Relaxed structures: amorphous Al29Si27Mg23K21 oxide

A learned potential made each cell by melting and quenching, and DFT then relaxed it at 0 K.

A cell of the glass, with its volume free (Al13K9Mg10O58Si12), relaxed in r2SCAN+rVV10:
102
Lattice="11.2345 0 0 0 11.2345 0 0 0 11.2345" pbc="T T T"
O 9.515 4.044 0.118
O 3.946 0.698 0.182
O 5.389 5.9 0.247
O 4.078 3.269 0.278
O 0.588 9.105 0.285
Al 3.929 4.98 0.51
Al 1.829 10.306 0.537
Si 4.943 1.958 0.609
O 0.908 0.562 0.669
Al 0.665 7.431 0.864
Si 7.91 8.211 0.963
O 8.759 6.757 1.077
O 8.766 9.534 1.135
Al 9.615 3.592 1.844
O 1.902 6.586 1.755
Mg 10.549 9.62 1.806
O 2.686 9.813 1.877
O 7.917 3.134 2.03
O 5.349 1.916 2.149
O 10.846 2.376 2.074
Mg 5.465 6.561 2.088
O 6.807 8.012 2.128
Si 0.558 1.035 2.218
O 3.872 5.205 2.293
O 10.934 7.793 2.325
K 7.66 0.402 2.415
Al 9.723 6.619 2.642
O 10.235 4.986 2.654
O 10.884 11.123 2.929
O 1.908 1.416 3.031
Si 2.943 6.4 2.987
O 3.991 7.669 3.078
Mg 6.186 3.649 3.205
Mg 3.857 1.244 3.278
Al 3.435 9.383 3.331
K 1.344 3.891 3.414
O 6.466 5.745 3.611
O 4.669 10.638 3.592
Al 7.202 7.369 3.865
O 8.908 7.164 4.045
O 4.401 2.959 4.269
O 2.424 6.022 4.477
O 6.498 8.634 4.803
K 9.224 4.639 4.931
O 2.542 9.379 4.857
Al 5.815 10.215 4.859
O 6.895 0.402 4.954
K 0.31 8.021 4.991
K 11.092 1.037 5.321
O 7.22 3.04 5.483
Si 4.395 3.175 5.844
O 0.304 4.356 5.913
K 4.647 7.105 5.945
Si 6.704 1.559 6.035
Mg 2.018 5.102 6.223
Al 3.042 10.304 6.236
O 5.146 4.544 6.337
O 4.824 10.317 6.286
O 5.174 1.892 6.544
O 2.1 0.493 6.604
O 2.946 3.266 6.594
Al 6.829 4.351 6.702
O 7.831 5.766 6.94
O 9.508 2.892 7.275
O 7.512 1.157 7.423
Al 10.949 3.877 7.452
Al 2.182 1.934 7.576
O 3.13 9.26 7.751
O 1.875 6.049 8.013
Mg 5.12 9.505 7.978
Si 8.299 2.416 8.2
O 0.802 2.763 8.234
O 7.135 3.557 8.246
O 10.246 5.464 8.168
Si 8.733 6.111 8.232
O 6.409 8.162 8.401
O 9.001 7.741 8.47
O 0.603 8.875 8.537
O 4.498 6.226 8.688
Mg 0.203 6.968 8.893
O 3.132 1.496 9.003
K 4.684 3.569 8.98
Si 2.113 9.039 8.983
Si 7.762 8.67 9.125
Si 2.991 6.258 9.207
O 8.08 10.204 9.184
O 5.115 10.909 9.292
Mg 6.942 0.488 9.511
O 8.566 1.821 9.666
O 8.112 5.73 9.705
K 10.502 10.982 9.699
Mg 6.038 6.655 9.833
Si 3.744 0.294 9.853
O 2.589 7.745 9.858
O 2.52 10.342 10.032
O 2.756 5.239 10.448
O 7.322 8.122 10.667
K 1.124 3.11 10.818
O 11.007 6.517 10.8
O 6.242 1.855 10.859
Al 9.424 5.732 10.979
Mg 7.857 2.943 11.183

A cell of the glass, with its volume free (Al13K9Mg10O58Si12), relaxed in r2SCAN+rVV10:
102
Lattice="11.2767 0 0 0 11.2767 0 0 0 11.2767" pbc="T T T"
O 0.615 6.394 0.136
Al 4.81 7.107 0.216
O 11.124 8.955 0.214
Si 3.677 4.064 0.386
Mg 9.371 3.559 0.633
O 4.536 5.462 0.717
Al 3.249 9.577 0.85
Mg 6.27 4.094 1.011
Al 7.634 6.799 1.033
O 2.252 8.121 1.028
O 4.775 8.709 0.973
O 8.009 5.057 1.191
Si 6.297 0.781 1.323
O 8.784 8.053 1.296
K 0.811 0.737 1.482
O 6.992 2.194 1.83
O 3.082 3.603 1.834
Al 10.341 8.711 1.763
O 7.195 10.777 1.793
O 4.833 0.781 2.045
Mg 6.253 9.084 2.221
K 0.672 4.687 2.337
O 2.842 10.356 2.377
O 10.065 2.823 2.494
O 6.527 7.089 2.46
O 10.347 10.256 2.518
O 0.085 7.623 2.849
O 5.662 4.201 2.923
Mg 2.217 7.618 3.001
Mg 8.678 10.887 3.004
Si 4.066 11.094 3.115
Al 3.904 4.36 3.18
O 3.44 6.038 3.394
Al 6.603 2.808 3.477
Mg 7.591 5.54 3.529
O 5.184 10.033 3.605
Si 9.342 2.621 3.926
Mg 5.183 6.751 3.917
O 8.067 3.665 4.01
O 9.008 7.007 4.018
O 8.589 1.169 4.131
O 3.377 0.803 4.221
Si 10.71 7.114 4.256
O 8.099 9.661 4.51
O 5.72 1.947 4.694
O 3.528 3.46 4.664
O 2.422 8.409 4.692
K 0.873 10.518 4.653
O 0.054 5.795 4.807
Si 4.125 2.003 5.059
O 6.453 5.751 5.085
Si 8.761 8.299 5.094
O 10.202 2.836 5.325
O 10.411 8.397 5.324
Mg 5.841 9.854 5.39
O 5.23 7.971 5.527
Mg 8.464 0.063 5.782
K 2.314 5.616 5.851
Al 3.537 8.557 5.983
Al 6.446 6.931 6.349
O 4.113 10.181 6.322
O 7.989 7.798 6.383
O 10.206 0.457 6.539
O 3.91 1.733 6.63
O 6.927 10.7 6.71
Si 10.15 2.053 6.796
K 6.311 3.76 6.823
K 10.354 5.368 7.263
O 3.084 7.574 7.299
Al 3.849 0.166 7.461
O 8.628 2.327 7.509
O 11.187 2.748 7.794
O 6.206 6.392 7.957
K 2.458 3.322 8.068
K 0.063 9.954 8.35
Si 6.604 10.642 8.294
O 2.348 11.129 8.283
O 5.239 0.211 8.584
O 1.491 5.734 8.762
O 7.881 0.218 8.918
Al 2.633 7.137 8.867
O 6.533 9.151 8.912
Si 7.99 1.873 9.005
O 6.525 2.534 9.081
Al 5.936 7.515 9.223
O 3.444 1.656 9.725
Mg 10.923 2.377 9.702
O 1.602 8.262 9.717
Si 2.334 0.464 9.807
O 4.217 7.26 9.815
Al 5.185 1.724 9.985
O 0.837 0.966 10.146
O 8.987 2.247 10.229
Al 0.981 5.077 10.339
O 2.494 4.25 10.637
O 10.976 3.971 10.786
O 6.552 7.089 10.9
K 8.534 10.011 10.855
O 2.815 10.673 10.915
O 6.115 0.671 11.034
O 4.949 3.154 11.172
Si 1.044 7.929 11.182

A cell of the glass, with its volume free (Al12K10Mg10O57Si12), relaxed in r2SCAN+rVV10:
101
Lattice="11.3356 0 0 0 11.3356 0 0 0 11.3356" pbc="T T T"
O 10.618 8.925 0.022
O 0.061 1.462 0.053
O 9.704 6.122 0.101
Al 11.135 10.799 0.093
Si 6.912 3.19 0.155
Mg 8.74 9.412 0.164
Mg 4.048 3.704 0.28
O 1.63 10.865 0.424
O 7.707 4.538 0.647
O 3.334 1.9 0.663
Al 1.742 1.251 0.862
O 10.191 3.629 0.913
O 4.348 10.168 0.944
Mg 5.085 0.804 1.099
Si 9.224 4.944 1.096
Al 3.017 6.056 1.315
O 6.326 2.389 1.43
O 3.472 7.781 1.402
Al 10.67 2.083 1.594
O 6.118 8.457 1.828
O 4.349 4.987 1.888
Si 4.548 8.87 1.917
O 10.843 10.69 1.9
O 8.332 10.042 2.04
O 9.267 1.341 2.309
O 0.907 1.859 2.398
O 1.673 5.835 2.356
K 10.91 7.525 2.487
O 9.19 5.404 2.615
Si 9.473 11.093 2.638
Al 7.371 8.942 3.048
O 5.316 0.535 3.162
Mg 6.508 2.25 3.396
Si 4.931 4.964 3.445
O 4.131 9.385 3.408
K 1.621 10.41 3.37
O 6.297 5.829 3.482
Al 8.013 6.004 3.744
O 8.304 7.712 3.78
O 5.118 3.481 3.988
Al 2.053 5.432 3.98
Si 5.139 10.552 4.074
Mg 0.405 2.303 4.23
O 9.528 10.874 4.229
O 3.765 5.754 4.347
O 6.509 9.757 4.321
K 3.389 1.887 4.69
O 1.658 3.797 4.672
O 7.815 2.653 4.751
O 10.37 3.617 4.778
O 0.845 6.182 5.074
O 0.368 0.769 5.328
O 8.413 5.27 5.29
Si 8.818 3.689 5.382
O 0.122 9.493 5.413
O 4.227 10.867 5.376
Al 0.312 4.598 5.535
Si 10.646 10.864 5.459
K 5.858 7.423 5.606
K 2.261 8.28 5.947
K 9.93 7.571 6.274
O 6.382 11.12 6.773
O 9.661 11.064 6.769
Si 4.777 11.212 6.923
O 9.061 3.403 7.009
K 3.378 4.583 6.993
O 0.31 4.15 7.205
O 4.202 1.315 7.306
Al 7.971 10.716 7.302
O 8.245 9.04 7.752
O 4.13 9.96 7.755
K 6.564 2.547 7.923
K 1.784 0.577 7.963
Si 10.379 3.488 7.963
O 3.361 7.064 7.956
O 6.034 7.781 8.169
Al 4.421 8.365 8.428
Mg 10.081 0.152 8.715
O 8.108 0.428 8.688
O 10.686 2.055 8.673
Si 7.502 8.041 8.784
O 8.209 6.598 8.957
O 10.783 7.422 9.083
O 10.057 4.44 9.274
O 0.106 10.2 9.409
Al 9.72 6.144 9.683
Mg 2.773 6.821 9.77
Si 0.09 8.623 9.958
O 4.273 8.516 10.161
O 7.381 8.724 10.292
Al 7.864 0.619 10.391
Mg 10.086 2.769 10.441
O 1.581 8.184 10.369
O 5.688 3.635 10.544
O 8.092 2.358 10.665
Mg 5.725 9.655 10.85
O 9.391 11.186 10.861
O 3.072 5.407 11.023
O 6.378 0.091 11.053
K 6.029 6.339 11.096
Mg 2.816 9.395 11.229

A cell of the glass, with its volume free (Al13K9Mg10O56Si11), relaxed in r2SCAN+rVV10:
99
Lattice="11.0159 0 0 0 11.0159 0 0 0 11.0159" pbc="T T T"
Mg 0.198 2.038 0.073
O 2.272 1.866 0.163
O 9.627 6.143 0.176
Al 4.394 9.316 0.153
Mg 1.912 10.795 0.166
Al 6.522 7.068 0.505
O 0.046 0.029 0.648
O 2.455 6.347 0.697
Al 6.753 3.913 0.808
O 5.868 5.438 0.843
Mg 4.209 1.805 0.873
O 5.058 7.936 0.899
O 4.302 10.74 1.2
Mg 4.233 6.282 1.536
O 7.782 7.397 1.631
Al 8.966 6.175 1.792
O 10.505 2.248 1.925
K 1.615 4.101 1.942
O 8.415 4.469 1.912
O 6.402 2.836 2.196
Al 10.995 0.564 2.324
O 3.637 2.422 2.574
K 1.618 7.831 2.704
Al 9.371 3.26 2.755
O 1.636 0.576 2.898
Al 4.969 10.467 2.861
O 6.501 0.301 2.991
O 10.099 6.714 3.079
Si 6.735 1.857 3.432
O 3.964 6.562 3.401
O 5.339 8.89 3.513
K 8.089 8.973 3.533
O 10.054 10.733 3.528
Si 2.908 1.389 3.557
O 8.408 2.046 3.656
O 10.304 4.249 3.883
O 3.869 0.153 4.034
Si 10.551 5.801 4.333
Si 4.649 7.668 4.353
Al 9.352 0.819 4.679
K 4.624 4.219 4.684
O 1.109 5.997 4.728
O 2.454 2.308 4.821
O 6.143 2.126 4.902
O 10.566 1.915 5.206
O 5.86 6.888 5.231
K 1.437 9.78 5.174
O 3.668 8.327 5.449
O 9.724 5.857 5.726
K 5.949 10.413 5.689
Mg 9.873 3.675 5.802
Al 1.117 2.152 5.873
O 8.348 0.305 5.986
O 7.88 8.445 6.088
Al 1.598 5.339 6.306
Mg 7.32 1.993 6.477
Si 6.757 7.391 6.495
O 0.804 3.761 6.578
O 8.379 3.491 6.848
O 3.257 5.542 6.848
O 1.392 0.751 6.867
Mg 3.515 7.552 7.219
Mg 8.892 9.775 7.231
O 7.477 6.192 7.326
Al 9.264 6.364 7.349
O 1.752 8.48 7.456
O 5.659 8.106 7.573
K 3.697 10.652 7.576
O 0.749 6.039 7.681
O 10.051 7.909 7.818
Mg 7.35 4.343 8.231
Si 0.625 7.605 8.164
Si 0.671 0.475 8.312
O 6.54 2.229 8.281
O 10.334 10.674 8.28
Mg 0.401 4.106 8.634
Al 3.536 5.078 8.566
O 7.515 9.823 8.603
O 5.145 4.339 8.687
O 9.517 5.203 8.684
O 3.998 1.846 8.89
O 0.52 2.021 8.966
Si 6.354 8.799 8.983
O 2.335 3.945 9.128
Si 5.307 2.749 9.16
O 3.348 6.763 9.238
O 1.927 0.077 9.264
Al 2.367 2.159 9.449
K 8.414 1.11 9.62
O 5.089 9.598 9.616
O 0.846 7.537 9.8
O 6.922 7.603 9.909
O 7.871 4.142 10.337
Si 9.379 4.836 10.29
Si 2.348 7.33 10.444
O 10.581 3.791 10.516
K 9.521 8.808 10.509
O 5.592 2.754 10.786
O 2.68 8.88 10.983

A cell of the glass, with its volume free (Al13K9Mg10O58Si12), relaxed in r2SCAN+rVV10:
102
Lattice="11.261 0 0 0 11.261 0 0 0 11.261" pbc="T T T"
K 8.397 10.943 0.091
Mg 9.198 6.926 0.315
O 1.835 1.1 0.702
O 11.032 3.859 0.737
O 2.453 4.76 0.689
Al 0.174 0.667 0.925
O 5.044 4.872 0.893
K 7.313 3.452 0.978
O 10.99 10.272 1.006
O 3.83 7.181 1.187
O 4.371 0.415 1.265
O 8.999 5.434 1.506
Si 3.655 5.564 1.454
O 9.388 8.336 1.6
Si 2.976 1.018 1.816
Si 10.274 4.632 2.011
K 6.803 6.714 2.232
Si 10.647 9.157 2.182
O 10.482 1.3 2.253
Mg 1.78 3.949 2.441
O 0.819 8.39 2.477
O 3.056 2.391 2.681
O 0.274 5.367 2.693
K 4.223 9.305 2.835
O 2.403 0.043 3.021
O 3.13 5.453 3.013
O 9.675 3.561 3.144
Mg 1.449 6.761 3.449
Si 10.52 2.218 3.576
O 10.436 9.932 3.61
O 0.813 2.675 3.829
K 4.968 3.643 3.877
Mg 1.258 9.951 3.853
Al 2.102 1.454 4.208
O 7.05 6.033 4.719
O 2.544 8.778 4.812
O 9.815 1.592 4.949
O 1.059 0.358 5.177
O 3.528 1.643 5.236
K 9.698 5.633 5.202
O 0.788 6.926 5.309
O 5.073 10.579 5.347
Mg 10.343 10.717 5.348
K 7.223 8.589 5.595
K 7.304 0.752 5.986
Al 5.969 5.858 6.012
Si 1.469 8.21 5.961
Si 4.204 0.462 6.095
O 4.894 7.252 6.245
Mg 4.021 9.003 6.214
O 5.109 4.357 6.285
O 0.479 9.49 6.272
O 9.017 10.097 6.645
Al 10.031 2.205 6.661
O 10.979 3.655 6.693
O 3.048 10.862 6.887
Al 1.236 11.041 6.884
O 5.109 1.215 7.246
O 2.405 8.081 7.307
O 11.028 0.943 7.413
O 2.2 4.354 7.429
O 8.525 2.474 7.464
Al 3.959 4.2 7.546
O 6.683 6.476 7.747
Si 0.638 4.289 7.815
O 0.318 5.936 7.963
Al 5.012 7.219 8.061
Si 9.077 9.457 8.128
Mg 2.276 6.423 8.244
O 9.948 8.027 8.168
O 4.887 9.069 8.173
O 9.056 5.541 8.335
O 4.125 5.705 8.47
O 7.585 9.161 8.639
O 1.318 10.754 8.703
Si 5.051 1.631 8.832
Si 10.263 6.56 8.751
Mg 3.185 10.136 8.77
O 4.338 3.11 8.913
Al 7.792 2.892 8.987
Si 7.576 5.873 8.996
Al 11.081 0.289 9.072
O 9.805 10.396 9.232
O 6.849 4.441 9.344
O 6.54 1.732 9.427
O 0.418 3.811 9.369
O 4.204 0.483 9.599
Al 6.133 8.957 9.551
O 5.19 7.42 9.941
Mg 4.966 4.769 10.124
O 2.261 6.856 10.125
O 8.906 2.984 10.291
O 10.661 6.513 10.321
O 7.79 6.815 10.262
K 0.662 8.859 10.418
O 10.939 1.261 10.548
Al 10.583 3.006 10.518
O 3.353 9.478 10.702
Al 3.627 7.733 10.798
Mg 1.04 5.417 10.851
O 6.057 9.982 10.942
Al 4.527 10.775 11.048

A cell of the glass, with its volume free (Al13K9Mg10O58Si12), relaxed in r2SCAN+rVV10:
102
Lattice="11.3359 0 0 0 11.3359 0 0 0 11.3359" pbc="T T T"
O 6.596 0.259 0.023
Al 8.105 4.017 0.336
O 0.347 0.534 0.361
O 8.75 2.381 0.396
O 3.876 5.474 0.55
K 9.294 7.63 0.517
K 2.85 9.564 0.462
O 7.001 8.909 0.63
K 1.23 4.434 0.81
Si 10.758 10.605 0.816
O 9.479 4.955 0.971
Al 7.967 0.944 1.061
Mg 4.962 3.962 1.345
O 9.342 11.214 1.412
O 6.843 4.423 1.511
O 4.794 7.842 1.487
Mg 5.286 1.058 1.72
Si 3.766 6.595 1.77
O 0.166 9.563 1.781
O 2.298 7.152 1.916
Si 6.291 8.307 1.932
O 7.115 1.373 2.535
Si 10.003 5.168 2.493
O 7.232 7.123 2.488
O 4.193 10.941 2.488
O 10.693 6.583 2.577
Mg 0.721 7.914 2.702
Al 7.097 5.452 2.839
O 4.733 2.657 2.869
O 10.906 3.878 2.934
O 4.472 5.729 2.962
O 2.063 3.366 3.17
O 6.174 9.332 3.196
O 8.713 5.096 3.528
K 9.598 1.492 3.725
Si 4.83 10.124 3.711
K 1.454 10.914 3.939
Mg 6.456 2.568 3.989
Al 3.468 2.876 4.062
Si 0.738 3.602 4.073
O 6.438 4.709 4.299
K 9.195 7.888 4.487
O 0.463 8.519 4.511
O 3.827 9.153 4.534
Al 4.803 5.376 4.646
O 0.415 2.302 4.942
O 5.409 11.132 4.883
O 3.177 1.374 5.062
O 0.91 4.884 5.068
O 3.779 4.136 5.262
Al 8.217 4.737 5.301
O 7.84 2.996 5.703
O 5.044 6.789 5.705
Si 4.529 0.812 5.83
O 5.502 2.104 5.794
O 2.37 7.127 5.848
O 9.83 4.579 5.905
Si 0.949 7.884 5.894
Al 3.802 8.067 5.911
O 7.843 6.274 6.128
Si 11.233 5.191 6.318
Mg 1.655 1.765 6.387
O 11.14 6.829 6.455
O 0.484 0.284 6.723
Al 6.544 2.951 6.914
Al 6.301 6.272 6.883
O 5.907 4.576 7.008
O 1.159 9.06 6.991
K 6.768 10.058 7.12
O 4.276 0.246 7.272
K 9.977 2.226 7.346
Mg 3.942 4.065 7.32
O 4.13 8.776 7.517
O 2.403 2.978 7.716
Si 0.529 10.365 7.713
O 0.162 4.551 7.766
O 10.326 9.892 8.138
O 6.203 7.347 8.259
K 9.193 6.242 8.509
O 6.263 2.39 8.564
Mg 3.478 10.597 8.69
Si 4.911 8.151 8.832
Al 1.335 3.814 8.852
O 1.499 10.683 8.976
O 4.602 4.666 9.186
O 9.572 0.704 9.489
O 8.043 9.84 9.468
Si 9.554 10.451 9.472
O 5.342 9.556 9.599
Al 6.013 3.772 9.735
O 1.963 5.127 9.794
O 3.911 7.359 9.792
O 0.627 2.617 9.928
Mg 5.279 1.266 10.029
O 7.55 4.529 10.101
Al 3.545 5.678 10.119
Mg 1.683 0.923 10.209
O 3.578 0.447 10.276
Al 6.74 9.971 10.631
Mg 10.408 1.836 10.79
O 10.315 9.779 10.774
O 5.4 2.836 11.158
